Relaxed structures from a DFT study of one Pd atom on free-standing pristine monolayer 1H-MoTe2

They can include metastable forms and reference structures, such as a clean host or a free molecule. Learned potentials proposed many of the starting structures, and made any amorphous part.

A slab (Mo21PdTe42), relaxed in r2SCAN+rVV10:
64
Lattice="15.928 3.0653 0 -10.6187 12.2614 0 0 0 18" pbc="T T F"
Te 5.305 1.027 6.549
Te 7.071 4.09 6.543
Te 10.619 4.092 6.549
Te -5.31 7.147 6.542
Te -1.775 7.145 6.549
Te 1.769 7.147 6.549
Te 5.305 7.147 6.546
Te 8.848 7.157 6.544
Te -7.085 10.219 6.549
Te -3.545 10.225 6.539
Te -0.002 10.209 6.54
Te 3.544 10.223 6.543
Te 7.072 10.22 6.545
Te -1.76 13.286 6.539
Te 3.532 4.084 6.562
Te 12.388 7.149 6.562
Te 1.776 13.286 6.551
Te 5.309 13.29 6.562
Te 1.738 1.041 6.654
Te -0.003 4.051 6.655
Te 14.188 4.107 6.655
Mo 7.091 2.041 8.336
Mo 10.62 2.045 8.345
Mo 5.303 5.106 8.35
Mo 8.837 5.11 8.338
Mo -3.545 8.184 8.335
Mo -0.004 8.17 8.344
Mo 3.54 8.184 8.338
Mo 7.075 8.175 8.338
Mo 10.618 8.173 8.349
Mo -5.311 11.242 8.344
Mo -1.769 11.241 8.333
Mo 1.763 11.232 8.337
Mo 8.852 11.232 8.338
Mo 3.576 2.059 8.374
Mo -1.805 5.133 8.373
Mo 1.799 5.134 8.374
Mo 12.347 5.123 8.373
Mo -8.843 11.201 8.374
Mo 5.308 11.245 8.35
Mo 3.535 14.267 8.375
Mo -0.001 2.043 8.497
Te 7.077 4.085 10.136
Te -5.31 7.154 10.136
Te -1.791 7.191 10.149
Te 5.308 7.158 10.135
Te 8.838 7.154 10.136
Te -3.538 10.225 10.133
Te -0.007 10.215 10.134
Te 3.538 10.221 10.137
Te 7.08 10.213 10.136
Te -5.266 13.28 10.149
Te -1.765 13.278 10.135
Te 1.921 0.934 10.218
Te 14.005 4.003 10.218
Te 3.552 4.096 10.171
Te 10.573 4.083 10.152
Te -0.003 4.261 10.216
Te 1.784 7.191 10.151
Te 12.368 7.161 10.169
Te -7.054 10.184 10.15
Te 1.744 13.249 10.15
Te 5.311 13.266 10.171
Pd -0.001 2.043 11.461

A slab (Mo21PdTe42), relaxed in r2SCAN+rVV10:
64
Lattice="15.928 3.0653 0 -10.6187 12.2614 0 0 0 18" pbc="T T F"
Te -3.539 4.111 6.543
Te 7.077 4.116 6.546
Te 10.62 4.121 6.546
Te -1.778 7.191 6.542
Te 1.766 7.176 6.541
Te 5.313 7.19 6.543
Te 8.844 7.187 6.546
Te 0.006 10.253 6.542
Te -1.779 13.318 6.544
Te 5.301 1.053 6.564
Te -0.005 4.112 6.551
Te 3.539 4.115 6.551
Te 14.161 4.114 6.564
Te -5.315 7.186 6.551
Te -3.546 10.256 6.551
Te 3.545 10.251 6.55
Te 7.079 10.256 6.562
Te 1.771 13.319 6.551
Te 1.767 1.018 6.658
Te -7.112 10.269 6.658
Te 5.339 13.333 6.658
Mo 10.606 2.074 8.34
Mo 1.766 5.139 8.347
Mo 8.847 5.141 8.339
Mo -1.776 5.15 8.338
Mo 5.311 5.151 8.339
Mo -3.542 8.21 8.346
Mo -0.001 8.207 8.335
Mo 3.531 8.198 8.337
Mo 10.624 8.198 8.339
Mo -1.761 11.271 8.338
Mo 1.771 11.271 8.346
Mo -0.035 2.1 8.377
Mo 3.569 2.103 8.376
Mo 7.073 2.075 8.351
Mo 12.389 5.138 8.351
Mo -7.073 8.166 8.375
Mo 7.079 8.211 8.35
Mo 5.303 11.231 8.375
Mo -5.274 11.288 8.377
Mo 3.5 14.35 8.376
Mo -8.851 11.272 8.502
Te -3.539 4.119 10.139
Te 7.08 4.126 10.137
Te 10.61 4.119 10.137
Te -1.769 7.191 10.135
Te 1.762 7.184 10.136
Te 5.307 7.188 10.138
Te 8.852 7.179 10.137
Te 0.003 10.245 10.136
Te -1.774 13.314 10.139
Te 5.323 1.066 10.172
Te 1.768 1.231 10.221
Te 14.139 4.127 10.172
Te -0.021 4.158 10.152
Te 3.554 4.16 10.153
Te -5.284 7.151 10.152
Te -6.928 10.161 10.22
Te -3.498 10.247 10.152
Te 3.514 10.215 10.152
Te 7.08 10.231 10.171
Te 5.156 13.225 10.22
Te 1.725 13.309 10.153
Pd -8.851 11.272 11.459

A slab (Mo21PdTe42), relaxed in r2SCAN+rVV10:
64
Lattice="15.928 3.0653 0 -10.6187 12.2614 0 0 0 18" pbc="T T F"
Te -3.523 4.078 7.131
Te -0.008 4.147 7.081
Te 3.519 4.09 7.131
Te 7.059 4.082 7.097
Te 10.624 4.07 7.13
Te 8.861 7.14 7.097
Te -5.309 7.151 7.112
Te -1.778 7.153 7.118
Te 1.768 7.155 7.113
Te 5.312 7.171 7.096
Te -7.026 10.193 7.081
Te -3.538 10.224 7.118
Te 0.001 10.212 7.117
Te 3.537 10.238 7.131
Te 7.089 10.234 7.131
Te 1.719 13.248 7.081
Te -5.328 13.273 7.131
Te -1.774 13.282 7.113
Te 1.755 1.023 7.335
Te 14.162 4.075 7.336
Te 5.315 13.294 7.335
Mo 7.074 2.037 8.902
Mo -1.749 5.131 8.939
Mo 1.737 5.133 8.935
Mo 5.301 5.137 8.895
Mo 8.827 5.089 8.895
Mo -7.044 8.189 8.935
Mo -3.543 8.179 8.909
Mo -0.005 8.171 8.909
Mo 3.533 8.18 8.903
Mo 7.104 8.166 8.895
Mo 10.625 8.176 8.902
Mo -5.304 11.21 8.939
Mo -1.767 11.238 8.909
Mo 1.737 11.249 8.939
Mo -0.007 14.268 8.935
Mo 3.622 2.098 8.968
Mo -0.01 2.359 9.047
Mo 12.296 5.155 8.967
Mo -8.574 11.089 9.047
Mo 5.312 11.14 8.968
Mo 3.269 14.14 9.047
Pd 15.926 3.065 9.782
Te -3.561 4.143 10.732
Te 7.056 4.091 10.69
Te 10.541 4.069 10.725
Te 3.56 4.162 10.725
Te -5.286 7.131 10.712
Te 8.855 7.133 10.69
Te -1.781 7.186 10.715
Te 1.774 7.185 10.712
Te 5.321 7.169 10.69
Te -3.508 10.21 10.715
Te -0.026 10.193 10.715
Te 3.499 10.173 10.732
Te 7.131 10.161 10.724
Te -5.253 13.273 10.733
Te -1.803 13.273 10.711
Te 1.989 1.16 10.918
Te 13.927 4.212 10.918
Te -0.004 4.275 10.858
Te -6.917 10.126 10.857
Te 5.318 13.022 10.919
Te 1.606 13.188 10.857

A slab (Mo21PdTe42), relaxed in r2SCAN+rVV10:
64
Lattice="15.928 3.0653 0 -10.6187 12.2614 0 0 0 18" pbc="T T F"
Te -5.134 7.04 6.817
Te 3.376 10.136 6.825
Te -6.844 10.173 6.831
Te 5.073 13.247 6.845
Te -3.453 10.191 6.91
Te 7.085 10.297 6.936
Te 1.634 13.271 6.93
Te -3.492 4.036 7
Te 7.06 4.102 7.017
Te 10.636 4.09 7.035
Te -1.714 7.133 6.986
Te 1.765 7.133 7.005
Te 5.302 7.176 6.967
Te 8.872 7.151 6.963
Te -0.036 10.222 6.981
Te -1.859 13.309 7.026
Te 0.036 4.079 7.118
Te 3.521 4.105 7.114
Te 1.769 1.045 7.228
Te 5.174 1.069 7.155
Te 14.28 4.113 7.155
Mo 7.089 12.647 8.548
Mo -6.719 8.089 8.645
Mo -3.51 8.167 8.746
Mo 7.092 8.212 8.712
Mo 4.969 11.164 8.651
Mo 7.036 2.092 8.848
Mo -1.788 5.138 8.82
Mo 8.845 5.136 8.795
Mo 12.4 5.119 8.843
Mo 5.335 5.191 8.82
Mo 0.02 8.197 8.79
Mo 3.524 8.223 8.769
Mo 10.655 8.186 8.759
Mo -5.102 11.169 8.78
Mo -1.794 11.224 8.79
Mo 1.744 11.242 8.756
Mo 3.312 14.23 8.788
Mo -0.05 14.28 8.806
Mo 1.775 5.194 8.886
Mo 0.093 2.157 9.035
Mo 3.44 2.178 9.032
Pd -8.842 11.994 9.465
Te 7.093 10.397 10.34
Te 8.841 7.218 10.544
Te -6.998 10.256 10.502
Te 5.232 13.337 10.496
Te 14.14 4.046 10.64
Te 7.087 4.142 10.623
Te 10.594 4.086 10.594
Te -5.213 7.125 10.61
Te -1.761 7.199 10.583
Te 12.373 7.159 10.612
Te 1.783 7.252 10.627
Te 5.35 7.279 10.565
Te -3.469 10.159 10.635
Te -0.01 10.24 10.577
Te 3.461 10.227 10.624
Te 1.659 13.237 10.639
Te -5.314 13.253 10.635
Te -1.818 13.278 10.604
Te -0.048 4.282 10.7
Te 3.604 4.303 10.701
Te 1.774 1.602 11.183

A slab (Mo21PdTe42), relaxed in r2SCAN+rVV10:
64
Lattice="15.928 3.0653 0 -10.6187 12.2614 0 0 0 18" pbc="T T F"
Te -0.001 4.205 7.119
Te 3.543 4.194 7.139
Te -5.143 7.076 7.089
Te 3.409 10.177 7.096
Te 1.618 13.266 7.148
Te 5.316 1.037 7.203
Te -3.495 4.088 7.229
Te 7.053 4.133 7.229
Te 10.585 4.099 7.206
Te 14.131 4.101 7.244
Te -1.717 7.186 7.184
Te 1.78 7.169 7.227
Te 5.329 7.228 7.194
Te 8.866 7.196 7.206
Te -6.918 10.195 7.191
Te -3.479 10.187 7.18
Te -0.023 10.243 7.197
Te 5.095 13.219 7.162
Te -1.828 13.299 7.195
Te 1.808 1.173 7.338
Te 7.119 10.345 7.3
Mo 10.548 2.031 9
Mo 7.057 2.061 9
Mo -0.07 2.325 9
Mo 3.677 2.262 9
Mo 1.76 5.101 9
Mo 12.364 5.101 9
Mo -1.698 5.18 9
Mo 5.258 5.202 9
Mo 8.845 5.157 9
Mo -6.664 8.089 9
Mo -3.489 8.138 9
Mo 0.007 8.219 9
Mo 3.554 8.234 9
Mo 7.096 8.208 9
Mo 10.657 8.209 9
Mo 4.984 11.126 9
Mo -5.162 11.241 9
Mo -1.775 11.247 9
Mo 1.744 11.256 9
Pd -9.972 11.881 9.001
Mo 7.116 12.631 9
Mo 3.275 14.225 9
Te 1.808 1.174 10.664
Te 7.119 10.345 10.7
Te 5.316 1.037 10.797
Te -3.495 4.088 10.771
Te 7.053 4.133 10.771
Te 10.585 4.099 10.794
Te 14.131 4.101 10.756
Te -1.717 7.186 10.816
Te 1.78 7.169 10.773
Te 5.329 7.228 10.807
Te 8.866 7.196 10.794
Te -6.919 10.195 10.809
Te -3.479 10.187 10.82
Te -0.023 10.243 10.804
Te 5.095 13.218 10.838
Te -1.828 13.299 10.805
Te -0.001 4.205 10.881
Te 3.543 4.194 10.862
Te -5.142 7.076 10.911
Te 3.409 10.177 10.904
Te 1.618 13.266 10.853

A slab (Mo21PdTe42), relaxed in r2SCAN+rVV10:
64
Lattice="15.928 3.0653 0 -10.6187 12.2614 0 0 0 18" pbc="T T F"
Te 1.775 1.591 6.817
Te -0.048 4.271 7.3
Te 3.604 4.292 7.299
Te 14.142 4.034 7.362
Te 7.087 4.132 7.377
Te 10.594 4.075 7.406
Te -5.214 7.114 7.39
Te 12.373 7.148 7.388
Te -1.761 7.188 7.417
Te 1.783 7.241 7.373
Te 5.35 7.268 7.436
Te -3.47 10.149 7.365
Te -0.011 10.228 7.423
Te 3.46 10.216 7.377
Te -5.313 13.242 7.364
Te 1.658 13.225 7.361
Te -1.818 13.267 7.397
Te 8.841 7.207 7.457
Te -6.999 10.244 7.497
Te 5.232 13.326 7.504
Te 7.092 10.386 7.661
Pd -8.841 11.983 8.533
Mo 0.095 2.147 8.965
Mo 3.442 2.167 8.968
Mo 1.776 5.184 9.114
Mo 7.036 2.082 9.152
Mo -1.788 5.127 9.18
Mo 8.845 5.124 9.205
Mo 12.4 5.108 9.157
Mo 5.336 5.18 9.18
Mo 0.02 8.185 9.21
Mo 3.524 8.212 9.231
Mo 10.655 8.175 9.242
Mo -5.103 11.159 9.221
Mo -1.795 11.213 9.21
Mo 1.744 11.231 9.245
Mo 3.311 14.217 9.213
Mo -0.05 14.268 9.194
Mo -3.511 8.157 9.254
Mo 7.092 8.201 9.288
Mo 4.968 11.153 9.35
Mo -6.72 8.078 9.356
Mo 7.088 12.636 9.453
Te 1.77 1.032 10.771
Te 5.175 1.058 10.845
Te 14.282 4.101 10.843
Te 0.037 4.068 10.882
Te 3.522 4.094 10.886
Te 7.06 4.091 10.983
Te 10.637 4.079 10.966
Te -1.714 7.122 11.014
Te 1.765 7.122 10.996
Te 8.873 7.14 11.037
Te 12.436 7.09 11
Te 5.302 7.165 11.033
Te -0.037 10.211 11.019
Te -1.859 13.298 10.974
Te -3.454 10.181 11.09
Te 7.085 10.286 11.065
Te 1.633 13.26 11.071
Te -5.134 7.029 11.183
Te 3.376 10.124 11.176
Te -6.845 10.162 11.17
Te 5.072 13.236 11.155

A slab (Mo21PdTe42), relaxed in r2SCAN+rVV10:
64
Lattice="15.928 3.0653 0 -10.6187 12.2614 0 0 0 18" pbc="T T F"
Te 1.755 1.015 6.382
Te -0.021 4.075 6.373
Te 3.522 4.082 6.368
Te 7.058 4.077 6.367
Te 10.595 4.077 6.37
Te 14.134 4.08 6.384
Te -5.331 7.148 6.373
Te -1.79 7.142 6.375
Te 1.747 7.139 6.372
Te 5.29 7.146 6.369
Te 8.832 7.142 6.368
Te 12.366 7.148 6.369
Te -7.099 10.21 6.372
Te -3.559 10.209 6.374
Te -0.018 10.208 6.376
Te 3.517 10.203 6.37
Te 7.063 10.205 6.368
Te -5.322 13.273 6.369
Te -1.783 13.273 6.372
Te 1.754 13.273 6.373
Te 5.291 13.268 6.384
Mo -0.019 2.038 8.173
Mo 3.538 2.044 8.163
Mo 7.066 2.034 8.166
Mo -1.789 5.096 8.171
Mo 1.747 5.097 8.169
Mo 5.291 5.103 8.165
Mo 8.825 5.098 8.165
Mo 12.352 5.111 8.164
Mo -3.56 8.166 8.17
Mo -0.018 8.163 8.17
Mo 3.516 8.16 8.167
Mo 7.064 8.163 8.165
Mo 10.598 8.169 8.167
Mo -8.863 11.229 8.172
Mo -5.331 11.23 8.17
Mo -1.789 11.231 8.17
Mo 1.753 11.233 8.171
Mo 5.29 11.208 8.164
Mo 8.827 11.235 8.169
Mo -0.014 14.293 8.17
Mo 3.516 14.293 8.173
Te 1.756 1.016 9.981
Te -0.02 4.074 9.971
Te 3.524 4.084 9.962
Te 7.058 4.078 9.962
Te 10.592 4.078 9.963
Te 14.134 4.081 9.981
Te -5.331 7.146 9.965
Te -1.789 7.142 9.965
Te 1.749 7.14 9.966
Te 5.292 7.144 9.961
Te 8.83 7.141 9.962
Te 12.363 7.149 9.965
Te -7.1 10.211 9.97
Te -3.56 10.209 9.965
Te -0.018 10.209 9.965
Te 3.518 10.2 9.964
Te 7.064 10.201 9.964
Te -5.32 13.276 9.963
Te -1.786 13.275 9.965
Te 1.755 13.275 9.972
Te 5.292 13.267 9.979
Pd 5.289 15.314 11.633
